Relaxed structures: Pnma CaTiO3(010) on I4mm BaSrTi2O6(110) [perovskite (100)]

1 cell of CaTiO3(010) on 1 of BaSrTi2O6(110), with [100] along [1-11]; the film is strained by +4.3% and +2.7% in the plane and −1.7% along its normal. The learned potential PET-MAD placed the film on the substrate, for up to three pairs of terminations. DFT then relaxed up to 6 Å on each side of the interface, with the rest of the substrate held and the rest of the film rigid, and the same atoms of each slab alone.

The strained slab of Pnma CaTiO3(010) alone (10 Ca, 30 O and 10 Ti atoms), relaxed in r2SCAN+rVV10:
50
Lattice="5.5915 0 0 -0.0288 5.5914 0 0 0 30.24" pbc="T T F"
O 5.346 3.285 6.618
O 2.54 5.199 6.618
Ca 3.07 2.981 6.865
Ca 0.258 5.5 6.871
O 4.37 1.203 8.123
O 1.571 1.696 8.126
Ti 2.894 0.04 8.4
Ti 0.088 2.837 8.397
O 3.862 4.058 8.763
O 1.066 4.434 8.766
O 2.841 0.499 10.326
O 0.026 2.395 10.324
Ca 5.34 0.023 10.396
Ca 2.528 2.863 10.397
O 3.93 4.051 11.881
O 1.134 4.429 11.872
Ti 2.745 0.049 12.182
Ti 5.526 2.846 12.182
O 4.327 1.26 12.492
O 1.53 1.636 12.482
Ca 0.163 0.09 14.054
Ca 2.949 2.814 14.054
O 5.418 3.291 14.054
O 2.597 5.207 14.054
O 4.325 1.262 15.617
O 1.529 1.635 15.625
Ti 2.744 0.048 15.927
Ti 5.525 2.845 15.926
O 3.931 4.053 16.227
O 1.135 4.429 16.237
Ca 5.327 0.01 17.798
O 2.865 0.482 17.799
O 0.042 2.398 17.798
Ca 2.512 2.872 17.798
O 3.971 4.004 19.325
O 1.174 4.462 19.319
Ti 2.58 0.077 19.633
Ti 5.359 2.815 19.63
O 4.377 1.275 19.988
O 1.582 1.604 19.976
O 5.455 3.312 21.519
O 2.647 5.166 21.519
Ca 0.092 0.13 21.708
Ca 2.885 2.756 21.701
O 4.124 1.307 23.137
O 1.324 1.593 23.128
Ti 0.08 2.964 23.292
Ti 2.861 5.504 23.294
O 3.972 4.122 23.607
O 1.174 4.367 23.622

The interface (5 Ba, 10 Ca, 60 O, 5 Sr and 20 Ti atoms), relaxed in r2SCAN+rVV10:
100
Lattice="5.5915 0 0 -0.0288 5.5914 0 0 0 50.4" pbc="T T F"
O 4.052 1.434 6.968
O 1.283 1.476 6.975
O 1.266 4.208 6.963
O 4.03 4.243 6.98
Ti 2.86 0.03 7.081
Ti 0.057 2.826 7.078
Sr 2.8 2.828 8.802
O 2.732 0.042 8.939
Ba 5.584 0.033 8.882
O 5.501 2.837 8.938
Ti 2.846 0.019 10.932
O 1.295 1.448 10.923
O 4.104 1.436 10.905
Ti 0.034 2.813 10.932
O 1.292 4.233 10.921
O 4.089 4.255 10.911
O 2.739 0.049 12.877
Sr 5.584 0.007 12.877
Ba 2.758 2.819 12.877
O 5.528 2.852 12.877
O 1.331 1.457 14.849
Ti -0.013 2.795 14.849
O 1.324 4.246 14.844
O 4.112 4.253 14.849
Ti 2.768 5.59 14.849
O 4.134 1.45 14.854
Ba 5.568 0.024 16.821
O 2.747 0.056 16.821
Sr 2.774 2.803 16.821
O 5.521 2.845 16.821
O 1.331 1.457 18.793
O 4.134 1.45 18.788
Ti -0.013 2.795 18.793
O 1.324 4.246 18.798
O 4.112 4.253 18.793
Ti 2.768 5.59 18.793
O 2.717 0.052 20.756
Ba 2.754 2.815 20.753
O 5.554 2.86 20.759
Sr 5.552 5.591 20.752
O 4.176 1.446 22.677
Ti 5.549 2.768 22.73
O 4.131 4.261 22.679
Ti 2.762 5.563 22.73
O 1.362 1.488 22.777
O 1.348 4.264 22.765
O 2.87 0.05 24.689
Ba 5.565 0.041 24.683
Sr 2.762 2.826 24.658
O 5.404 2.84 24.699
O 1.338 1.349 26.531
O 1.498 4.084 26.486
Ti 2.732 0.166 26.671
Ti -0.001 2.967 26.676
O 4.083 1.499 26.861
O 4.297 4.297 26.896
Ca 5.506 0.302 28.524
O 0.381 2.715 28.54
Ca 2.726 3.058 28.477
O 2.378 5.5 28.537
O 3.959 1.695 30.077
O 4.418 4.45 30.099
Ti 2.617 0.014 30.434
Ti 5.385 2.88 30.363
O 1.178 1.178 30.687
O 1.602 4.027 30.703
O 3.2 0.156 32.264
Ca 2.715 2.615 32.263
O 5.101 2.934 32.263
Ca 5.563 5.407 32.264
O 1.172 1.24 33.835
O 1.535 4.036 33.826
Ti 2.767 0.033 34.136
Ti 5.549 2.829 34.136
O 3.97 1.621 34.446
O 4.332 4.418 34.436
Ca 5.531 0.252 36.008
O 0.404 2.723 36.008
Ca 2.793 3.043 36.008
O 2.305 5.504 36.008
O 3.971 1.62 37.571
O 4.331 4.417 37.579
Ti 2.766 0.032 37.881
Ti 5.548 2.828 37.88
O 1.173 1.24 38.181
O 1.535 4.037 38.191
O 3.216 0.13 39.73
Ca 2.731 2.639 39.671
O 5.101 2.915 39.731
Ca 5.55 5.434 39.672
O 1.186 1.179 41.306
O 1.536 3.974 41.303
Ti 2.761 0.18 41.663
Ti 5.542 2.978 41.666
O 3.924 1.649 41.933
O 4.382 4.444 41.929
Ca 0.104 0.369 43.194
Ca 2.613 3.161 43.187
O 0.388 2.65 43.444
O 2.312 5.446 43.444

The strained slab of Pnma CaTiO3(010) alone (10 Ca, 30 O and 10 Ti atoms), relaxed in r2SCAN+rVV10:
50
Lattice="5.5915 0 0 -0.0288 5.5914 0 0 0 30.24" pbc="T T F"
O 1.476 1.607 6.637
O 1.212 4.402 6.619
Ti 0.08 2.706 6.943
Ti 2.616 5.501 6.946
O 4.291 1.458 7.096
O 3.984 4.256 7.105
Ca 2.82 2.68 8.51
Ca 5.459 5.48 8.503
O 2.296 0.124 8.717
O 0.411 2.932 8.716
O 4.031 1.624 10.259
O 4.252 4.423 10.268
Ti 5.527 2.65 10.604
Ti 2.76 5.448 10.602
O 1.173 1.324 10.918
O 1.52 4.119 10.926
O 3.199 0.161 12.438
Ca 2.715 2.62 12.437
O 5.101 2.94 12.437
Ca 5.562 5.412 12.438
O 1.171 1.245 14.009
O 1.534 4.042 14
Ti 2.767 0.038 14.31
Ti 5.549 2.834 14.31
O 3.97 1.627 14.62
O 4.331 4.423 14.61
Ca 5.531 0.257 16.182
O 0.404 2.728 16.182
Ca 2.792 3.048 16.182
O 2.305 5.509 16.182
O 3.971 1.625 17.745
O 4.33 4.422 17.753
Ti 2.766 0.038 18.055
Ti 5.548 2.833 18.054
O 1.173 1.245 18.355
O 1.535 4.042 18.365
Ca 2.73 2.644 19.845
Ca 5.549 5.44 19.846
O 3.215 0.135 19.904
O 5.101 2.92 19.905
O 1.185 1.184 21.48
O 1.535 3.979 21.477
Ti 2.761 0.186 21.837
Ti 5.542 2.983 21.84
O 3.924 1.654 22.107
O 4.382 4.449 22.103
Ca 0.103 0.374 23.368
Ca 2.613 3.167 23.361
O 0.387 2.655 23.618
O 2.312 5.451 23.618

The interface (5 Ba, 10 Ca, 60 O, 5 Sr and 20 Ti atoms), relaxed in r2SCAN+rVV10:
100
Lattice="5.5915 0 0 -0.0288 5.5914 0 0 0 50.4" pbc="T T F"
O 2.719 0.034 6.918
Ba 2.768 2.816 6.908
O 5.54 2.867 6.918
Sr 0 0.008 7.193
Ti 2.793 0.007 8.815
O 4.146 1.434 8.827
O 1.347 1.451 8.843
Ti -0.013 2.805 8.815
O 4.117 4.235 8.84
O 1.335 4.23 8.859
O 2.752 0.059 10.845
O 5.513 2.838 10.846
Ba 5.572 0.024 10.873
Sr 2.778 2.807 10.868
O 1.331 1.457 12.802
O 4.134 1.45 12.797
Ti -0.013 2.795 12.802
O 1.324 4.246 12.807
O 4.112 4.253 12.802
Ti 2.768 5.59 12.802
O 2.739 0.049 14.773
Sr 5.584 0.007 14.773
Ba 2.758 2.819 14.773
O 5.528 2.852 14.773
O 1.331 1.457 16.745
Ti -0.013 2.795 16.745
O 1.324 4.246 16.74
O 4.112 4.253 16.745
Ti 2.768 5.59 16.745
O 4.134 1.45 16.75
Ba 5.568 0.024 18.717
O 2.747 0.056 18.717
Sr 2.774 2.803 18.717
O 5.521 2.845 18.717
O 1.342 1.487 20.665
O 4.151 1.461 20.693
Ti 5.569 2.755 20.681
O 1.326 4.268 20.702
O 4.103 4.259 20.674
Ti 2.76 5.552 20.683
O 2.72 0.068 22.643
Ba 2.765 2.802 22.672
O 5.524 2.876 22.658
Sr -0.005 5.553 22.67
O 4.145 4.348 24.447
O 1.224 1.427 24.453
Ti 0.045 2.71 24.593
Ti 2.853 5.523 24.587
O 4.043 1.552 24.776
O 1.321 4.238 24.767
O 2.657 0.146 26.528
O 5.416 2.947 26.654
O 5.415 0.155 26.8
Ti 3.837 1.713 26.786
Ti 1.028 4.528 26.753
O 2.588 2.929 27.104
Ca 1.023 1.564 28.483
Ca 3.77 4.541 28.509
O 4.062 1.305 28.606
O 1.331 4.755 28.618
O 0.078 2.811 30.195
O 2.884 3.26 30.255
Ti 3.83 1.712 30.493
Ti 1.023 4.374 30.484
O 2.456 0.492 30.749
O 5.227 5.57 30.737
Ca 1.001 1.603 32.339
O 4.131 2.075 32.339
O 1.308 3.991 32.339
Ca 3.778 4.465 32.339
O 5.225 0.053 33.91
O 2.429 0.43 33.901
Ti 4.011 1.642 34.211
Ti 1.2 4.439 34.211
O 0.001 2.853 34.521
O 2.796 3.229 34.511
O 3.892 1.208 36.083
Ca 1.429 1.683 36.084
Ca 4.215 4.407 36.083
O 1.092 4.884 36.083
O 0 2.854 37.646
O 2.794 3.228 37.654
Ti 4.01 1.641 37.956
Ti 1.199 4.438 37.956
O 5.226 0.054 38.256
O 2.429 0.431 38.267
Ca 1.025 1.619 39.746
Ca 3.806 4.452 39.747
O 4.105 2.091 39.805
O 1.289 3.991 39.807
O 5.164 0.067 41.381
O 2.366 0.431 41.378
Ti 4.158 1.637 41.738
Ti 1.35 4.433 41.741
O 0.029 2.808 42.008
O 2.821 3.28 42.005
Ca 1.548 1.504 43.262
Ca 4.331 4.572 43.269
O 3.834 1.215 43.519
O 1.019 4.867 43.519
